Relaxed crystal structures

GaCrMoTe4 (P4/nmm), relaxed in r2SCAN+rVV10:
{"group": "P4/nmm", "origin": 2, "cell": {"a": 3.899, "c": 26.175}, "sites": [["Ga", "2c", 0.25, 0.25, 0.4202], ["Cr", "2c", 0.25, 0.25, 0.6772], ["Mo", "2a", 0.75, 0.25, 0], ["Te", "2c", 0.25, 0.25, 0.3183], ["Te", "2c", 0.25, 0.25, 0.5632], ["Te", "2c", 0.25, 0.25, 0.7796], ["Te", "2c", 0.25, 0.25, 0.9258]]}

GaCrMoTe4 (P21/m), relaxed in r2SCAN+rVV10:
{"group": "P2_1/m", "cell": {"a": 6.759, "b": 3.961, "c": 27.294, "beta": 89.91}, "sites": [["Cr", "2e", 0.2647, 0.25, -0.0042], ["Te", "2e", 0.576, 0.25, 0.0587], ["Te", "2e", 0.0903, 0.75, 0.0549], ["Cr", "2e", 0.246, 0.25, 0.1181], ["Te", "2e", 0.8766, 0.25, 0.1615], ["Te", "2e", 0.391, 0.75, 0.1797], ["Mo", "2e", 0.1572, 0.25, 0.2315], ["Mo", "2e", 0.7829, 0.75, 0.2258], ["Te", "2e", 0.0576, 0.75, 0.296], ["Te", "2e", 0.5558, 0.25, 0.276], ["Te", "2e", 0.9115, 0.25, 0.4113], ["Te", "2e", 0.421, 0.75, 0.4043], ["Ga", "2e", 0.2588, 0.25, 0.4532], ["Ga", "2e", 0.7425, 0.75, 0.4583]]}

GaCrMoTe4 (P-1), relaxed in r2SCAN+rVV10:
{"group": "P-1", "cell": {"a": 6.759, "b": 7.793, "c": 27.708, "alpha": 90, "beta": 90.22, "gamma": 90}, "sites": [["Cr", "2i", 0.267, 0.1232, -0.0038], ["Cr", "2i", 0.2634, 0.6268, -0.0042], ["Te", "2i", 0.5762, 0.1249, 0.0594], ["Te", "2i", 0.5759, 0.6251, 0.0575], ["Te", "2i", 0.0911, 0.3725, 0.0544], ["Te", "2i", 0.0893, 0.8774, 0.0545], ["Cr", "2i", 0.2447, 0.1248, 0.1191], ["Cr", "2i", 0.2521, 0.625, 0.1158], ["Te", "2i", 0.8746, 0.125, 0.1659], ["Te", "2i", 0.8828, 0.6249, 0.1556], ["Te", "2i", 0.3951, 0.3809, 0.1797], ["Te", "2i", 0.3951, 0.8689, 0.1796], ["Mo", "2i", 0.17, 0.1248, 0.2304], ["Mo", "2i", 0.1447, 0.6249, 0.2293], ["Mo", "2i", 0.7897, 0.4059, 0.2255], ["Mo", "2i", 0.7896, 0.844, 0.2255], ["Te", "2i", 0.0645, 0.3775, 0.2948], ["Te", "2i", 0.0643, 0.8723, 0.2948], ["Te", "2i", 0.5774, 0.1249, 0.2731], ["Te", "2i", 0.5487, 0.6249, 0.2791], ["Te", "2i", 0.9128, 0.1253, 0.4108], ["Te", "2i", 0.912, 0.6247, 0.4107], ["Te", "2i", 0.4198, 0.3743, 0.4063], ["Te", "2i", 0.4194, 0.8757, 0.4061], ["Ga", "2i", 0.2551, 0.1249, 0.4549], ["Ga", "2i", 0.2552, 0.6251, 0.4544], ["Ga", "2i", 0.7444, 0.3749, 0.4584], ["Ga", "2i", 0.7442, 0.8751, 0.458]]}

GaCrMoTe4 (P3), relaxed in r2SCAN+rVV10:
{"group": "P3", "cell": {"a": 7.103, "c": 43.192}, "sites": [["Te", "3d", 0.3237, 0.0045, 0], ["Mo", "1a", 0, 0, 0.0384], ["Cr", "1b", "1/3", "2/3", 0.0323], ["Cr", "1c", "2/3", "1/3", 0.0313], ["Te", "3d", 0.6521, 0.0012, 0.0691], ["Mo", "1a", 0, 0, 0.0983], ["Cr", "1b", "1/3", "2/3", 0.1056], ["Cr", "1c", "2/3", "1/3", 0.1056], ["Te", "3d", 0.3215, 0, 0.1399], ["Cr", "1a", 0, 0, 0.179], ["Cr", "1b", "1/3", "2/3", 0.1768], ["Cr", "1c", "2/3", "1/3", 0.1768], ["Te", "3d", 0.662, -0.0001, 0.215], ["Cr", "1a", 0, 0, 0.252], ["Cr", "1b", "1/3", "2/3", 0.2528], ["Cr", "1c", "2/3", "1/3", 0.2526], ["Te", "3d", 0.3325, 0.0004, 0.2853], ["Ga", "3d", 0.3336, 0.0004, 0.3453], ["Te", "3d", 0.6659, -0.0011, 0.3738], ["Te", "1b", "1/3", "2/3", 0.4621], ["Te", "3d", 0.8312, 0.6666, 0.4624], ["Mo", "1c", "2/3", "1/3", 0.5038], ["Mo", "3d", 0.1683, 0.3339, 0.5037], ["Te", "1b", "1/3", "2/3", 0.5453], ["Te", "3d", 0.8324, 0.6669, 0.5452], ["Te", "1c", "2/3", "1/3", 0.6261], ["Te", "3d", 0.1656, 0.3332, 0.6262], ["Mo", "1b", "1/3", "2/3", 0.6676], ["Mo", "3d", 0.8344, 0.6662, 0.6676], ["Te", "1c", "2/3", "1/3", 0.7093], ["Te", "3d", 0.1646, 0.3333, 0.709], ["Te", "3d", 0.6679, 0.0022, 0.7984], ["Ga", "3d", 0.3328, -0.002, 0.8273], ["Ga", "3d", 0.3329, -0.0034, 0.8835], ["Te", "3d", 0.6698, 0.0035, 0.9125], ["Ga", "1b", "1/3", "2/3", 0.9624]]}

GaCrMoTe4 (C2/m), relaxed in r2SCAN+rVV10:
{"group": "C2/m", "cell": {"a": 13.569, "b": 7.886, "c": 27.481, "beta": 91.09}, "sites": [["Mo", "4i", 0.2454, 0, 0.0226], ["Mo", "4i", 0.1104, 0, 0.102], ["Mo", "8j", 0.3035, 0.1931, 0.1081], ["Te", "4i", 0.4265, 0, 0.0595], ["Te", "8j", 0.1528, 0.2768, 0.0502], ["Te", "4i", 0.8923, 0, 0.0615], ["Te", "4i", 0.2316, 0, 0.1789], ["Te", "8j", -0.0122, 0.2339, 0.1652], ["Te", "4i", 0.7447, 0, 0.1669], ["Cr", "4i", 0.4179, 0, 0.2278], ["Cr", "8j", 0.1522, 0.2651, 0.2321], ["Cr", "4i", 0.9086, 0, 0.2272], ["Te", "4i", 0.075, 0, 0.2836], ["Te", "8j", 0.3285, 0.2493, 0.2813], ["Te", "4i", 0.5744, 0, 0.2881], ["Te", "4i", 0.4135, 0, 0.4089], ["Te", "8j", 0.1638, 0.2501, 0.4082], ["Te", "4i", 0.9136, 0, 0.4072], ["Ga", "4i", 0.2479, 0, 0.4563], ["Ga", "8j", -0.0016, 0.2483, 0.4561], ["Ga", "4i", 0.7492, 0, 0.4559]]}

GaCrMoTe4 (R3m), relaxed in r2SCAN+rVV10:
{"group": "R3m", "cell": {"a": 7.926, "c": 90.317}, "sites": [["Te", "3a", 0, 0, 0.0002], ["Te", "9b", 0.5141, 0.4859, 0.0048], ["Mo", "9b", 0.8704, 0.1296, 0.0221], ["Te", "3a", 0, 0, 0.7015], ["Te", "9b", 0.1808, 0.8192, 0.0381], ["Mo", "3a", 0, 0, 0.0483], ["Ga", "3a", 0, 0, 0.7305], ["Te", "3a", 0, 0, 0.4027], ["Te", "9b", 0.8497, 0.1503, 0.0726], ["Mo", "9b", 0.2049, 0.7951, 0.091], ["Te", "3a", 0, 0, 0.1022], ["Te", "9b", 0.514, 0.486, 0.1072], ["Mo", "3a", 0, 0, 0.4508], ["Ga", "3a", 0, 0, 0.1302], ["Te", "3a", 0, 0, 0.8074], ["Te", "9b", 0.1767, 0.8233, 0.1422], ["Ga", "9b", 0.8267, 0.1733, 0.1564], ["Ga", "9b", 0.8312, 0.1688, 0.1833], ["Te", "3a", 0, 0, 0.8643], ["Te", "9b", 0.1757, 0.8243, 0.1944], ["Cr", "3a", 0, 0, 0.5463], ["Te", "3a", 0, 0, 0.23], ["Te", "9b", 0.4983, 0.5017, 0.2311], ["Cr", "3a", 0, 0, 0.5816], ["Cr", "9b", 0.8392, 0.1608, 0.2468], ["Te", "3a", 0, 0, 0.9318], ["Te", "9b", 0.1657, 0.8343, 0.2658], ["Cr", "3a", 0, 0, 0.6177], ["Cr", "9b", 0.8317, 0.1683, 0.2837], ["Te", "3a", 0, 0, 0.2991], ["Te", "9b", 0.5026, 0.4974, 0.3004], ["Mo", "3a", 0, 0, 0.6505], ["Ga", "3a", 0, 0, 0.3284]]}

GaCrMoTe4 (P-1), relaxed in r2SCAN+rVV10:
{"group": "P-1", "cell": {"a": 7.006, "b": 7.77, "c": 29.012, "alpha": 92.97, "beta": 95.92, "gamma": 89.67}, "sites": [["Mo", "2i", 0.2553, 0.0713, -0.0091], ["Mo", "2i", -0.0524, 0.2339, 0.0227], ["Mo", "2i", 0.0881, -0.0555, 0.0601], ["Te", "2i", 0.2974, 0.2444, 0.0761], ["Te", "2i", 0.0959, 0.3698, -0.0529], ["Te", "2i", -0.2238, 0.1097, 0.0941], ["Te", "2i", 0.4022, -0.2298, 0.0318], ["Ga", "2i", 0.2046, -0.0647, 0.1467], ["Te", "2i", 0.5458, -0.0638, 0.2076], ["Te", "2i", 0.5624, 0.4392, 0.2081], ["Te", "2i", 0.076, 0.1906, 0.2089], ["Te", "2i", 0.063, 0.6891, 0.2058], ["Cr", "2i", -0.0892, -0.05, 0.2561], ["Cr", "2i", -0.082, 0.4502, 0.2586], ["Cr", "2i", 0.4192, 0.2045, 0.2616], ["Cr", "2i", 0.4015, 0.6944, 0.2607], ["Te", "2i", 0.2606, -0.0357, 0.3143], ["Te", "2i", 0.2588, 0.4589, 0.3121], ["Te", "2i", 0.7729, 0.214, 0.3124], ["Te", "2i", 0.7615, 0.7085, 0.3086], ["Mo", "2i", -0.0456, -0.0381, 0.3639], ["Te", "2i", 0.6146, -0.0302, 0.4089], ["Te", "2i", 0.6217, 0.4706, 0.4153], ["Te", "2i", 0.1061, 0.152, 0.4444], ["Te", "2i", 0.1284, 0.6895, 0.4098], ["Ga", "2i", -0.0312, 0.4634, 0.4588], ["Ga", "2i", 0.48, 0.2214, 0.4585], ["Ga", "2i", 0.468, 0.7388, 0.4572]]}

GaCrMoTe4 (P3m1), relaxed in r2SCAN+rVV10:
{"group": "P3m1", "cell": {"a": 4.109, "c": 13.141}, "sites": [["Ga", "1a", 0, 0, 0], ["Cr", "1b", "1/3", "2/3", 0.3075], ["Mo", "1b", "1/3", "2/3", 0.5474], ["Te", "1a", 0, 0, 0.1983], ["Te", "1a", 0, 0, 0.6591], ["Te", "1c", "2/3", "1/3", 0.4238], ["Te", "1c", "2/3", "1/3", 0.9076]]}

GaCrMoTe4 (P3), relaxed in r2SCAN+rVV10:
{"group": "P3", "cell": {"a": 7.241, "c": 42.791}, "sites": [["Te", "3d", 0.3324, -0.0095, 0], ["Cr", "1a", 0, 0, 0.0307], ["Cr", "1b", "1/3", "2/3", 0.0364], ["Cr", "1c", "2/3", "1/3", 0.0301], ["Te", "3d", 0.6788, 0.0083, 0.0673], ["Cr", "1a", 0, 0, 0.107], ["Cr", "1c", "2/3", "1/3", 0.1017], ["Te", "3d", 0.3462, 0.0136, 0.138], ["Cr", "1b", "1/3", "2/3", 0.1682], ["Cr", "1c", "2/3", "1/3", 0.1738], ["Te", "3d", 0.6559, -0.0054, 0.209], ["Cr", "1a", 0, 0, 0.2417], ["Cr", "1b", "1/3", "2/3", 0.2456], ["Cr", "1c", "2/3", "1/3", 0.2458], ["Te", "3d", 0.3272, -0.0005, 0.2767], ["Ga", "3d", 0.3314, -0.0001, 0.3372], ["Te", "3d", 0.665, -0.0004, 0.365], ["Te", "1b", "1/3", "2/3", 0.4469], ["Te", "3d", 0.8299, 0.6647, 0.4558], ["Mo", "1a", 0, 0, 0.4965], ["Mo", "1c", "2/3", "1/3", 0.4969], ["Mo", "3d", 0.2026, 0.4035, 0.4966], ["Te", "1b", "1/3", "2/3", 0.5461], ["Te", "3d", 0.833, 0.6665, 0.5377], ["Te", "1c", "2/3", "1/3", 0.6177], ["Te", "3d", 0.1666, 0.3337, 0.6261], ["Mo", "1a", 0, 0, 0.6673], ["Mo", "1b", "1/3", "2/3", 0.6669], ["Mo", "3d", 0.7993, 0.5968, 0.6672], ["Te", "1c", "2/3", "1/3", 0.7169], ["Te", "3d", 0.1653, 0.3354, 0.7081], ["Te", "3d", 0.668, 0.0016, 0.7992], ["Ga", "3d", 0.3333, -0.0016, 0.8276], ["Ga", "3d", 0.3331, -0.002, 0.8845], ["Te", "3d", 0.6688, 0.0023, 0.9128], ["Ga", "1b", "1/3", "2/3", 0.9619]]}

GaCrMoTe4 (Cm), relaxed in r2SCAN+rVV10:
{"group": "Cm", "cell": {"a": 13.699, "b": 7.918, "c": 30.503, "beta": 98.36}, "sites": [["Te", "2a", 0.0002, 0, 0.0006], ["Te", "2a", 0.5186, 0, 0.0144], ["Te", "4b", 0.7475, 0.7712, 0.0144], ["Mo", "2a", 0.8919, 0, 0.0663], ["Mo", "4b", 0.0862, 0.1943, 0.0663], ["Te", "2a", 0.7003, 0, 0.1044], ["Te", "2a", 0.2178, 0, 0.1141], ["Te", "4b", 0.9464, 0.2714, 0.1141], ["Mo", "2a", 0.0467, 0, 0.1447], ["Ga", "2a", 0.7284, 0, 0.1911], ["Te", "2a", 0.4008, 0, 0.2077], ["Te", "2a", 0.92, 0, 0.2173], ["Te", "4b", 0.1455, 0.2253, 0.2174], ["Mo", "2a", 0.2931, 0, 0.2726], ["Mo", "4b", 0.9861, 0.3074, 0.2727], ["Te", "2a", 0.0986, 0, 0.3062], ["Te", "2a", 0.6184, 0, 0.3215], ["Te", "4b", 0.8469, 0.7712, 0.3211], ["Mo", "2a", 0.4471, 0, 0.352], ["Ga", "2a", 0.126, 0, 0.3898], ["Te", "2a", 0.808, 0, 0.4223], ["Te", "2a", 0.3137, 0, 0.4252], ["Te", "4b", 0.0507, 0.2669, 0.4261], ["Ga", "2a", 0.9835, 0, 0.4693], ["Ga", "4b", 0.2394, 0.2617, 0.4684], ["Ga", "2a", 0.023, 0, 0.5498], ["Ga", "4b", 0.2753, 0.2472, 0.5489], ["Te", "2a", 0.8696, 0, 0.5911], ["Te", "2a", 0.4025, 0, 0.5629], ["Te", "4b", 0.627, 0.2608, 0.5922], ["Cr", "2a", 0.5495, 0, 0.6361], ["Te", "2a", 0.2361, 0, 0.6925], ["Te", "2a", 0.7327, 0, 0.6937], ["Te", "4b", 0.9832, 0.7457, 0.6923], ["Cr", "2a", 0.5831, 0, 0.7441], ["Cr", "2a", 0.0866, 0, 0.7398], ["Cr", "4b", 0.3311, 0.2438, 0.7415], ["Te", "2a", 0.9348, 0, 0.796], ["Te", "2a", 0.4341, 0, 0.7975], ["Te", "4b", 0.1842, 0.2488, 0.7972], ["Cr", "2a", 0.6195, 0, 0.8531], ["Cr", "2a", 0.1174, 0, 0.8514], ["Cr", "4b", 0.369, 0.2523, 0.8513], ["Te", "2a", 0.3002, 0, 0.8976], ["Te", "2a", 0.8041, 0, 0.9013], ["Te", "4b", 0.0502, 0.7537, 0.9012], ["Mo", "2a", 0.6509, 0, 0.9516], ["Ga", "2a", 0.3283, 0, 0.9852]]}

GaCrMoTe4 (P3m1), relaxed in r2SCAN+rVV10:
{"group": "P3m1", "cell": {"a": 7.903, "c": 37.117}, "sites": [["Te", "1a", 0, 0, 0.0005], ["Te", "3d", 0.5137, 0.4863, 0.0118], ["Mo", "3d", 0.8699, 0.1301, 0.0538], ["Te", "1c", "2/3", "1/3", 0.0849], ["Te", "3d", 0.1811, 0.8189, 0.0928], ["Mo", "1a", 0, 0, 0.1175], ["Ga", "1c", "2/3", "1/3", 0.1554], ["Te", "1b", "1/3", "2/3", 0.1696], ["Te", "3d", 0.8507, 0.1493, 0.1765], ["Mo", "3d", 0.201, 0.799, 0.2213], ["Te", "1a", 0, 0, 0.2514], ["Te", "3d", 0.5158, 0.4842, 0.2591], ["Mo", "1b", "1/3", "2/3", 0.2836], ["Ga", "1a", 0, 0, 0.3219], ["Te", "1c", "2/3", "1/3", 0.3366], ["Te", "3d", 0.1838, 0.8162, 0.3428], ["Mo", "3d", 0.5338, 0.4662, 0.3883], ["Te", "1b", "1/3", "2/3", 0.4167], ["Te", "3d", 0.8493, 0.1507, 0.4272], ["Cr", "1c", "2/3", "1/3", 0.4471], ["Ga", "1b", "1/3", "2/3", 0.4858], ["Te", "1a", 0, 0, 0.5136], ["Te", "3d", 0.5078, 0.4922, 0.5185], ["Ga", "3d", 0.1615, 0.8385, 0.5515], ["Ga", "3d", 0.1577, 0.8423, 0.6168], ["Te", "1a", 0, 0, 0.6572], ["Te", "3d", 0.5075, 0.4925, 0.6494], ["Ga", "1b", "1/3", "2/3", 0.6827], ["Cr", "1c", "2/3", "1/3", 0.703], ["Te", "1b", "1/3", "2/3", 0.7527], ["Te", "3d", 0.8331, 0.1669, 0.7469], ["Cr", "1c", "2/3", "1/3", 0.7887], ["Cr", "3d", 0.1626, 0.8374, 0.7886], ["Te", "1a", 0, 0, 0.8344], ["Te", "3d", 0.4996, 0.5004, 0.8331], ["Cr", "1c", "2/3", "1/3", 0.8767], ["Cr", "3d", 0.1668, 0.8332, 0.8789], ["Te", "1b", "1/3", "2/3", 0.9174], ["Te", "3d", 0.8322, 0.1678, 0.9189], ["Cr", "1c", "2/3", "1/3", 0.9623], ["Ga", "1b", "1/3", "2/3", 0.9886]]}

GaCrMoTe4 (R3m), relaxed in r2SCAN+rVV10:
{"group": "R3m", "cell": {"a": 7.896, "c": 110.475}, "sites": [["Te", "3a", 0, 0, 0], ["Te", "9b", 0.4989, 0.5011, 0], ["Cr", "3a", 0, 0, 0.6812], ["Cr", "3a", 0, 0, 0.652], ["Cr", "9b", 0.1661, 0.8339, 0.0153], ["Cr", "9b", 0.1659, 0.8341, -0.0152], ["Te", "3a", 0, 0, 0.3614], ["Te", "3a", 0, 0, 0.3053], ["Te", "9b", 0.8316, 0.1684, 0.0288], ["Te", "9b", 0.8325, 0.1675, -0.0288], ["Cr", "3a", 0, 0, 0.7102], ["Cr", "3a", 0, 0, 0.6233], ["Ga", "3a", 0, 0, 0.3854], ["Ga", "3a", 0, 0, 0.2813], ["Te", "3a", 0, 0, 0.0559], ["Te", "3a", 0, 0, -0.0562], ["Te", "9b", 0.5141, 0.4859, 0.0601], ["Te", "9b", 0.5136, 0.4864, -0.0599], ["Mo", "9b", 0.8705, 0.1295, 0.074], ["Mo", "9b", 0.8697, 0.1303, -0.0742], ["Te", "3a", 0, 0, 0.7517], ["Te", "3a", 0, 0, 0.5823], ["Te", "9b", 0.1828, 0.8172, 0.087], ["Te", "9b", 0.1814, 0.8186, -0.0872], ["Mo", "3a", 0, 0, 0.0946], ["Mo", "3a", 0, 0, -0.0955], ["Ga", "3a", 0, 0, 0.5585], ["Te", "3a", 0, 0, 0.2202], ["Te", "9b", 0.8508, 0.1492, -0.1153], ["Mo", "9b", 0.1983, 0.8017, -0.1304], ["Te", "3a", 0, 0, -0.1409], ["Te", "9b", 0.5178, 0.4822, -0.1432], ["Cr", "3a", 0, 0, 0.1855], ["Te", "3a", 0, 0, 0.4935], ["Te", "9b", 0.1669, 0.8331, -0.172], ["Ga", "3a", 0, 0, -0.1847], ["Ga", "9b", 0.4966, 0.5034, -0.1842], ["Ga", "3a", 0, 0, -0.208], ["Ga", "9b", 0.4969, 0.5031, -0.206], ["Te", "3a", 0, 0, 0.4496], ["Te", "9b", 0.1752, 0.8248, -0.2193]]}

GaCrMoTe4 (P-1), relaxed in r2SCAN+rVV10:
{"group": "P-1", "cell": {"a": 6.697, "b": 7.626, "c": 16.123, "alpha": 89.01, "beta": 83.64, "gamma": 88.91}, "sites": [["Cr", "2i", 0.2412, 0.1166, -0.0052], ["Cr", "2i", 0.2719, 0.631, -0.0037], ["Te", "2i", 0.5398, 0.124, 0.1074], ["Te", "2i", 0.562, 0.6289, 0.0984], ["Te", "2i", 0.0555, 0.3742, 0.0927], ["Te", "2i", 0.058, 0.8636, 0.1056], ["Ga", "2i", 0.8716, 0.1278, 0.1848], ["Ga", "2i", -0.1896, 0.1272, 0.3348], ["Te", "2i", 0.4148, 0.1235, 0.3909], ["Te", "2i", 0.4688, 0.6237, 0.3732], ["Te", "2i", 0.961, 0.4053, 0.4048], ["Te", "2i", 0.9297, 0.8615, 0.4223], ["Mo", "2i", 0.6985, 0.166, 0.5022], ["Mo", "2i", 0.6819, 0.5951, 0.5044]]}

GaCrMoTe4 (R3m), relaxed in r2SCAN+rVV10:
{"group": "R3m", "cell": {"a": 7.849, "c": 39.916}, "sites": [["Ga", "3a", 0, 0, 0], ["Ga", "9b", 0.1544, 0.8456, 0.1842], ["Cr", "3a", 0, 0, 0.3595], ["Cr", "9b", 0.1633, 0.8367, 0.1035], ["Mo", "3a", 0, 0, 0.5454], ["Mo", "9b", 0.2052, 0.7948, 0.2729], ["Te", "3a", 0, 0, 0.0664], ["Te", "3a", 0, 0, 0.2384], ["Te", "3a", 0, 0, 0.4742], ["Te", "3a", 0, 0, 0.6568], ["Te", "9b", 0.1586, 0.8414, 0.8128], ["Te", "9b", 0.1599, 0.8401, 0.3993], ["Te", "9b", 0.1819, 0.8181, 0.9787], ["Te", "9b", 0.1834, 0.8166, 0.5704]]}

GaCrMoTe4 (R3m), relaxed in r2SCAN:
{"group": "R3m", "cell": {"a": 7.901, "c": 40.196}, "sites": [["Ga", "3a", 0, 0, 0], ["Ga", "9b", 0.1548, 0.8452, 0.184], ["Cr", "3a", 0, 0, 0.3594], ["Cr", "9b", 0.1633, 0.8367, 0.1035], ["Mo", "3a", 0, 0, 0.5454], ["Mo", "9b", 0.2056, 0.7944, 0.2729], ["Te", "3a", 0, 0, 0.0665], ["Te", "3a", 0, 0, 0.2383], ["Te", "3a", 0, 0, 0.4743], ["Te", "3a", 0, 0, 0.6562], ["Te", "9b", 0.1596, 0.8404, 0.8128], ["Te", "9b", 0.1584, 0.8416, 0.3995], ["Te", "9b", 0.1817, 0.8183, 0.9787], ["Te", "9b", 0.1822, 0.8178, 0.5706]]}
